Relaxed point defects in CdGa2SnAs4 (I-42m)

Each is one defect in a periodic cell, named by the atoms that it adds and removes. Nearby atoms may have rearranged, and its site needn't be the most stable one. Unless it was free, the lattice is the bulk crystal's, which may come from another functional.

Sn in place of one Ga atom (As64Cd16Ga31Sn17, charge +1), relaxed in r2SCAN+rVV10:
128
Lattice="11.7048 11.7048 0 -11.7048 11.7048 0 0 11.7048 11.7321" pbc="T T T"
Sn -2.924 8.768 0.005
Cd -5.844 11.695 0.001
Cd 0.003 11.694 0.004
Sn -2.926 14.619 0.004
Sn 2.927 14.613 0.003
Cd -0.004 17.542 0.002
Cd 5.844 17.542 -0.001
Sn 2.924 20.461 0.002
As -1.55 4.478 1.494
As -10.168 13.079 1.483
As -4.41 7.323 1.575
As 1.457 7.329 1.581
As -7.313 10.227 1.57
As -1.474 10.243 1.581
As 4.379 10.241 1.58
As -4.397 13.168 1.582
As 1.453 13.169 1.583
As 7.299 13.169 1.585
As -7.32 16.093 1.582
As -1.475 16.091 1.581
As 4.375 16.092 1.579
As -4.399 19.02 1.582
As 1.452 19.017 1.581
As -1.478 21.934 1.577
Sn 0 2.927 2.934
Ga 2.961 5.905 2.905
Ga -5.85 8.788 2.94
Ga 0.004 8.803 2.934
Ga 5.852 8.788 2.927
Ga -2.927 11.717 2.935
Ga 2.924 11.716 2.929
Ga 8.74 11.671 2.907
Ga -5.842 14.638 2.934
Ga 0.001 14.641 2.933
Ga 5.841 14.642 2.934
Ga -2.927 17.566 2.93
Ga 2.924 17.566 2.933
Ga -0.002 20.482 2.932
Ga 8.738 17.604 2.963
Ga 2.968 23.384 2.954
As -1.451 7.324 4.285
As -4.381 10.244 4.283
As 1.475 10.246 4.285
As -7.295 13.162 4.287
As -1.45 13.165 4.285
As 4.398 13.164 4.286
As -4.378 16.094 4.283
As 1.472 16.095 4.282
As 7.311 16.098 4.285
As -7.295 19.028 4.294
As -1.452 19.014 4.286
As 4.4 19.017 4.284
As -4.391 21.932 4.293
As 1.471 21.942 4.277
As -10.148 16.174 4.37
As -1.548 24.79 4.383
Cd 2.924 8.775 5.866
Sn -0.004 11.689 5.864
Cd -2.926 14.615 5.862
Cd 2.924 14.622 5.861
Cd 8.738 14.665 5.911
Sn -5.847 17.539 5.866
Sn 0.003 17.542 5.864
Sn 5.846 17.553 5.873
Sn 11.679 17.578 5.903
Cd -2.924 20.461 5.866
Cd 2.929 20.469 5.867
Cd 8.772 20.477 5.869
Sn -5.859 23.395 5.865
Sn 0.022 23.354 5.905
Sn 5.856 23.389 5.873
Cd 2.961 26.284 5.909
As -1.473 10.242 7.445
As -4.402 13.168 7.442
As 1.453 13.164 7.438
As -1.474 16.096 7.441
As 4.379 16.093 7.443
As -4.403 19.016 7.446
As 1.451 19.019 7.442
As 7.305 19.02 7.447
As -7.325 21.947 7.448
As 4.377 21.945 7.447
As -7.322 16.103 7.453
As -10.248 19.031 7.456
As -1.482 21.931 7.462
As -4.408 24.86 7.452
As 1.446 24.866 7.461
As -1.47 27.804 7.467
Ga -0.005 8.795 8.801
Ga -2.933 11.709 8.789
Ga 2.926 11.717 8.792
Ga -5.858 14.637 8.794
Ga 0 14.642 8.778
Ga 5.856 14.647 8.793
Ga -8.78 17.567 8.805
Ga -2.924 17.565 8.794
Ga 2.935 17.576 8.788
Ga 8.773 17.575 8.811
Ga -5.853 20.494 8.799
Ga 0.004 20.488 8.803
Ga 5.851 20.495 8.797
Ga -2.924 23.42 8.807
Ga 2.933 23.413 8.808
Ga 0 26.345 8.816
As -1.457 13.173 10.131
As -4.39 16.096 10.141
As 1.481 16.09 10.132
As -7.306 19.021 10.149
As -1.462 19.025 10.146
As 4.401 19.021 10.149
As -10.219 21.937 10.146
As -7.29 24.865 10.136
As -4.376 21.942 10.154
As 1.473 21.943 10.155
As 7.325 21.945 10.151
As -1.455 24.872 10.157
As 4.399 24.874 10.151
As -4.378 27.795 10.155
As 1.477 27.796 10.158
As -1.451 30.727 10.153
Sn 2.966 14.643 11.693
Cd 0.044 17.582 11.691
Sn 2.935 20.476 11.727
Cd 5.847 23.394 11.727
Cd 11.66 23.359 11.685
Sn 8.744 26.299 11.697
Cd -5.848 29.255 11.728
Sn -2.935 32.169 11.726

Ga in place of one Sn atom (As64Cd16Ga33Sn15, charge -1), relaxed in r2SCAN+rVV10:
128
Lattice="11.7048 11.7048 0 -11.7048 11.7048 0 0 11.7048 11.7321" pbc="T T T"
Cd -5.852 11.682 -0.001
Cd 5.853 11.706 -0.001
Sn -8.788 14.605 0.013
Sn 8.779 14.618 0.01
Cd -5.851 17.545 0.001
Cd 0.013 17.546 0.002
Sn -2.914 20.478 0.012
Sn 2.927 20.47 0.013
Cd 0.001 23.4 0.018
As -1.467 4.38 1.59
As -4.397 7.321 1.577
As 1.454 7.317 1.577
As -1.472 10.241 1.571
As 4.378 10.24 1.574
As -7.339 10.251 1.594
As -10.255 13.168 1.604
As -4.398 13.17 1.577
As 1.453 13.168 1.574
As 7.318 13.163 1.595
As -7.328 16.091 1.579
As -1.474 16.091 1.574
As 4.376 16.092 1.577
As -4.397 19.024 1.581
As 1.444 19.036 1.598
As -1.472 21.948 1.598
Ga -2.928 5.86 2.928
Ga 2.918 5.857 2.936
Ga -5.857 8.791 2.93
Ga -0.001 8.788 2.93
Ga 5.859 8.797 2.936
Ga -2.928 11.713 2.927
Ga 2.927 11.718 2.928
Ga -5.857 14.633 2.937
Ga 0.004 14.643 2.931
Ga 5.857 14.642 2.932
Ga -2.919 17.573 2.935
Ga 2.925 17.574 2.931
Ga 0.029 20.537 2.982
Ga -2.887 23.45 2.976
Ga 2.883 23.389 2.982
Ga -0.032 26.308 2.978
As -1.451 7.312 4.287
As -4.382 10.245 4.285
As 1.473 10.244 4.283
As -7.315 13.166 4.291
As -1.451 13.165 4.285
As 4.404 13.164 4.288
As -10.233 16.084 4.287
As -4.381 16.097 4.28
As 1.472 16.097 4.285
As 7.33 16.091 4.288
As -7.303 19.018 4.283
As -1.451 19.028 4.289
As 4.396 19.025 4.293
As -4.368 21.947 4.284
As 1.385 22.031 4.383
As -1.372 24.787 4.372
Cd 2.894 20.506 5.835
Cd -2.892 26.293 5.832
Sn 0.001 11.692 5.867
Cd -2.928 14.623 5.866
Cd 2.929 14.622 5.865
Sn -5.851 17.544 5.868
Sn 5.853 17.543 5.865
Sn 0.002 17.554 5.867
Cd -8.776 20.471 5.867
Cd -2.891 20.507 5.897
Cd 8.776 20.472 5.864
Sn -5.84 23.395 5.866
Ga 0.001 23.407 5.865
Sn 5.843 23.396 5.867
Cd 2.892 26.292 5.898
Sn 0 29.239 5.867
As -1.383 22.031 7.349
As -1.472 10.244 7.448
As -4.401 13.165 7.443
As 1.453 13.167 7.446
As -7.329 16.091 7.442
As -1.47 16.098 7.445
As -10.253 19.018 7.444
As -4.394 19.026 7.438
As 1.455 19.029 7.443
As 7.306 19.017 7.448
As 4.372 21.946 7.446
As -7.323 21.95 7.445
As 1.375 24.787 7.359
As -4.387 24.871 7.44
As -1.47 27.788 7.444
As 4.383 16.096 7.451
Ga -0.026 20.537 8.749
Ga -2.882 23.387 8.749
Ga 0.002 8.789 8.802
Ga -2.925 11.718 8.803
Ga 2.929 11.713 8.803
Ga -5.855 14.642 8.799
Ga -0.001 14.644 8.801
Ga 5.859 14.633 8.794
Ga -8.776 17.565 8.802
Ga -2.923 17.574 8.8
Ga 2.922 17.572 8.797
Ga -5.847 20.496 8.8
Ga 5.849 20.5 8.796
Ga 2.89 23.447 8.754
Ga 0.034 26.306 8.753
Ga -2.916 29.265 8.796
As -1.443 19.037 10.132
As 1.476 21.946 10.134
As -4.364 21.954 10.138
As -1.45 24.871 10.127
As 4.389 24.867 10.135
As 1.47 27.787 10.141
As -1.451 13.17 10.156
As -4.374 16.092 10.154
As 1.477 16.091 10.158
As -7.308 19.027 10.152
As 4.399 19.022 10.151
As -10.231 21.946 10.16
As 7.331 21.944 10.158
As -7.306 24.875 10.154
As -4.374 27.794 10.153
As -1.452 30.727 10.154
Cd -0.012 17.548 11.729
Sn -2.926 20.47 11.72
Sn 2.918 20.477 11.723
Cd 0 23.399 11.713
Sn -2.914 26.309 11.721
Sn 2.928 26.322 11.723
Cd 5.852 29.252 11.731
